Relaxed structures: Fm-3m VN(100) on P21/m ZrS3(001)

9 cells of VN(100) on 4 of ZrS3(001), with [01-2] along [1-20]; the film is strained by +2.4% and −3.4% in the plane and +0.4% along its normal. The learned potential PET-MAD placed the film on the substrate, for up to three pairs of terminations. DFT then relaxed up to 6 Å on each side of the interface, with the rest of the substrate held and the rest of the film rigid, and the same atoms of each slab alone.

The interface (54 N, 72 S, 54 V and 24 Zr atoms), relaxed in r2SCAN+rVV10:
204
Lattice="7.2734 5.1429 0 -7.2734 5.1429 0 0 0 50.4" pbc="T T F"
S -2.734 1.978 6.732
S 0.903 1.978 6.732
S -6.364 5.057 6.726
S -2.727 5.057 6.726
S 0.91 5.057 6.726
S 4.546 5.057 6.726
S -2.734 7.121 6.732
S 0.903 7.121 6.732
Zr -0.911 0.946 8.301
Zr -4.548 6.089 8.301
Zr -0.911 6.089 8.301
Zr 2.726 6.089 8.301
S -4.546 3.518 9.214
S -0.909 3.518 9.214
S 2.727 3.518 9.214
S -0.909 8.661 9.214
S 0.908 0.942 10.165
S -2.728 6.085 10.165
S 0.908 6.085 10.165
S 4.545 6.085 10.165
Zr -2.728 3.515 11.076
Zr 0.909 3.515 11.076
Zr 4.546 3.515 11.076
Zr 0.909 8.658 11.076
S -0.909 2.474 12.636
S 2.727 2.474 12.636
S -0.909 7.617 12.636
S 2.727 7.617 12.636
S -4.546 4.537 12.656
S -0.909 4.537 12.656
S 2.727 4.537 12.656
S 6.364 4.537 12.656
S 0.909 1.086 15.676
S -2.728 3.149 15.696
S 0.909 3.149 15.696
S -2.728 6.229 15.676
S 0.909 6.229 15.676
S 4.546 6.229 15.676
S -2.728 8.292 15.696
S 0.909 8.292 15.696
Zr -0.909 2.108 17.256
Zr 2.728 2.108 17.256
Zr -0.909 7.251 17.256
Zr 2.727 7.251 17.256
S -4.546 4.681 18.153
S -0.909 4.681 18.153
S 2.727 4.681 18.153
S 6.364 4.681 18.153
S -2.728 2.108 19.126
S 0.909 2.108 19.126
S -2.728 7.251 19.126
S 0.909 7.251 19.126
Zr -6.364 4.681 20.023
Zr -2.728 4.681 20.023
Zr 0.909 4.681 20.023
Zr 4.546 4.681 20.023
S -4.546 3.64 21.583
S -0.909 3.64 21.583
S 2.727 3.64 21.583
S -4.546 5.703 21.603
S -0.909 5.703 21.603
S 2.727 5.703 21.603
S 6.364 5.703 21.603
S -0.909 8.783 21.583
S -2.728 2.251 24.622
S 0.909 2.251 24.622
S -2.728 4.315 24.642
S 0.909 4.315 24.642
S 4.546 4.315 24.642
S -2.728 7.394 24.622
S 0.909 7.394 24.622
S 0.909 9.458 24.642
Zr -4.546 3.274 26.202
Zr -0.909 3.274 26.202
Zr 2.728 3.274 26.202
Zr -0.909 8.417 26.202
S -0.911 0.694 27.078
S -0.903 5.845 27.116
S 2.722 5.843 27.113
S -4.543 5.854 27.076
S -2.728 3.273 28.055
S 0.925 3.286 28.087
S 4.546 3.273 28.115
S 0.892 8.408 28.083
Zr 0.913 0.71 28.927
Zr 4.566 5.83 28.948
Zr 0.909 5.843 28.983
Zr -2.746 5.852 28.951
S -0.844 1.892 30.346
S -4.628 4.684 30.378
S 2.88 6.92 30.518
S -1.096 4.811 30.618
S 2.595 4.871 30.704
S 6.332 5.006 30.737
S -4.484 6.728 30.699
S -0.78 6.863 30.653
N 0.966 0.736 33.262
N -1.473 2.419 33.283
N 2.498 3.064 33.256
N -3.882 4.207 33.316
N 4.251 5.298 33.282
N 1.835 6.997 33.329
N -0.62 8.661 33.34
N 0.16 4.748 33.375
V 2.277 4.936 33.435
V 6.298 5.391 33.44
V -4.331 6.367 33.438
N -2.292 6.462 33.369
V 0.402 2.771 33.516
V 4.517 3.289 33.534
V -1.928 4.42 33.487
V -0.166 6.78 33.512
V 3.872 7.33 33.491
V 1.489 9.013 33.508
V 0.864 0.642 35.269
V -1.458 2.509 35.33
V 2.662 3.018 35.299
V 4.173 5.354 35.295
V -2.344 6.303 35.346
V 1.677 6.94 35.311
N 0.592 2.734 35.424
N 4.639 3.288 35.438
V -3.789 4.263 35.37
V 0.321 4.841 35.372
N -4.367 6.18 35.418
N 3.78 7.343 35.434
V -0.624 8.873 35.362
N 1.424 8.983 35.435
N -1.752 4.435 35.462
N 2.257 5.002 35.458
N 6.152 5.668 35.454
N -0.319 6.783 35.477
N -6.288 5.817 37.44
N -1.467 2.502 37.478
N 2.588 3.081 37.467
N -3.875 4.169 37.479
N 0.229 4.707 37.482
N 4.303 5.298 37.475
N -2.383 6.48 37.457
N 1.718 7.005 37.465
N -0.646 8.732 37.482
V 0.585 2.669 37.566
V 4.629 3.31 37.58
V -1.791 4.584 37.581
V 2.289 5.163 37.583
V 6.343 5.702 37.575
V -4.429 6.224 37.579
V -0.401 6.628 37.551
V 3.765 7.236 37.569
V 1.421 8.879 37.561
V 0.984 0.745 39.536
V -1.44 2.46 39.536
N 0.58 2.745 39.536
V 2.601 3.031 39.536
N 4.621 3.317 39.536
V -3.865 4.174 39.536
N -1.844 4.46 39.536
V 0.176 4.745 39.536
N 2.197 5.031 39.536
V 4.217 5.317 39.536
N 6.237 5.603 39.536
N -4.269 6.174 39.536
V -2.248 6.46 39.536
N -0.228 6.745 39.536
V 1.792 7.031 39.536
N 3.813 7.317 39.536
V -0.632 8.745 39.536
N 1.388 9.031 39.536
N 0.99 0.741 41.572
N -1.434 2.456 41.572
N 2.606 3.027 41.572
N -3.859 4.17 41.572
N 0.182 4.742 41.572
N 4.223 5.313 41.572
N -2.242 6.456 41.572
N 1.798 7.027 41.572
N -0.626 8.742 41.572
V 0.585 2.742 41.689
V 4.626 3.313 41.689
V -1.839 4.456 41.689
V 2.201 5.027 41.689
V 6.242 5.599 41.689
V -4.264 6.17 41.689
V -0.223 6.742 41.689
V 3.818 7.313 41.689
V 1.393 9.027 41.689
V 0.979 0.75 43.492
V -1.445 2.464 43.492
V 2.596 3.036 43.492
V -3.87 4.179 43.492
V 0.171 4.75 43.492
V 4.212 5.322 43.492
V -2.253 6.464 43.492
V 1.787 7.036 43.492
V -0.637 8.75 43.492
N 0.58 2.75 43.74
N 4.621 3.321 43.74
N -1.845 4.464 43.74
N 2.196 5.035 43.74
N 6.237 5.607 43.74
N -4.269 6.178 43.74
N -0.228 6.75 43.74
N 3.813 7.321 43.74
N 1.388 9.035 43.74

The strained slab of Fm-3m VN(100) alone (54 N and 54 V atoms), relaxed in r2SCAN+rVV10:
108
Lattice="7.2734 5.1429 0 -7.2734 5.1429 0 0 0 24" pbc="T T F"
N -1.668 2.541 6.726
N 2.393 3.099 6.71
N -2.392 6.529 6.724
N 1.575 7.127 6.725
N -0.87 8.893 6.711
N 0.792 0.833 6.76
N -4.066 4.309 6.769
N 0.008 4.845 6.755
N 3.991 5.422 6.769
V 0.353 2.8 6.999
V 4.391 3.367 7.009
V -1.938 4.495 6.998
V 2.028 5.047 6.995
V 6.008 5.732 6.995
V -4.378 6.309 7
V -0.412 6.953 6.998
V 3.497 7.498 7.008
V 1.136 9.134 7.012
V 0.766 0.875 8.83
V -1.548 2.645 8.836
V 2.515 3.211 8.821
V -4.124 4.185 8.819
V -0.133 4.707 8.794
V 3.973 5.304 8.811
V -2.476 6.636 8.825
V 1.632 7.207 8.842
V -0.723 8.809 8.807
N 0.481 2.824 8.928
N -2.129 4.605 8.924
N 1.931 5.169 8.908
N 6.029 5.709 8.908
N -4.462 6.276 8.919
N -0.411 6.794 8.912
N 3.67 7.36 8.916
N 4.521 3.421 8.963
N 1.188 9.18 8.971
N -1.644 2.559 10.946
N -3.981 4.239 10.948
N -0.033 4.834 10.921
N 3.943 5.411 10.934
N 0.703 0.892 10.957
N 2.401 3.126 10.953
N -2.479 6.615 10.958
N 1.603 7.179 10.957
N -0.763 8.822 10.953
V 0.368 2.879 11.065
V 4.484 3.528 11.082
V -2.012 4.67 11.064
V 1.904 5.15 11.053
V 5.938 5.63 11.069
V -4.55 6.188 11.062
V -0.416 6.789 11.054
V 3.658 7.339 11.051
V 1.307 9.286 11.082
V 0.79 0.855 13.023
V -1.635 2.569 13.023
N 0.386 2.855 13.023
V 2.406 3.14 13.023
N 4.427 3.426 13.023
V -4.059 4.283 13.023
N -2.039 4.569 13.023
V -0.018 4.855 13.023
N 2.002 5.141 13.023
V 4.023 5.426 13.023
N 6.043 5.712 13.023
N -4.463 6.283 13.023
V -2.443 6.569 13.023
N -0.422 6.855 13.023
V 1.598 7.14 13.023
N 3.618 7.426 13.023
V -0.826 8.855 13.023
N 1.194 9.14 13.023
N 0.796 0.851 15.059
N -1.629 2.565 15.059
N 2.412 3.137 15.059
N -4.053 4.279 15.059
N -0.012 4.851 15.059
N 4.028 5.422 15.059
N -2.437 6.565 15.059
N 1.604 7.137 15.059
N -0.821 8.851 15.059
V 0.391 2.851 15.176
V 4.431 3.423 15.176
V -2.034 4.566 15.176
V 2.007 5.137 15.176
V 6.048 5.708 15.176
V -4.458 6.28 15.176
V -0.417 6.851 15.176
V 3.623 7.423 15.176
V 1.199 9.137 15.176
V 0.785 0.86 16.979
V -1.64 2.574 16.979
V 2.401 3.145 16.979
V -4.064 4.288 16.979
V -0.023 4.859 16.979
V 4.018 5.431 16.979
V -2.448 6.574 16.979
V 1.593 7.145 16.979
V -0.831 8.86 16.979
N 0.385 2.859 17.227
N 4.426 3.43 17.227
N -2.039 4.573 17.227
N 2.002 5.145 17.227
N 6.043 5.716 17.227
N -4.463 6.288 17.227
N -0.423 6.859 17.227
N 3.618 7.431 17.227
N 1.194 9.145 17.227
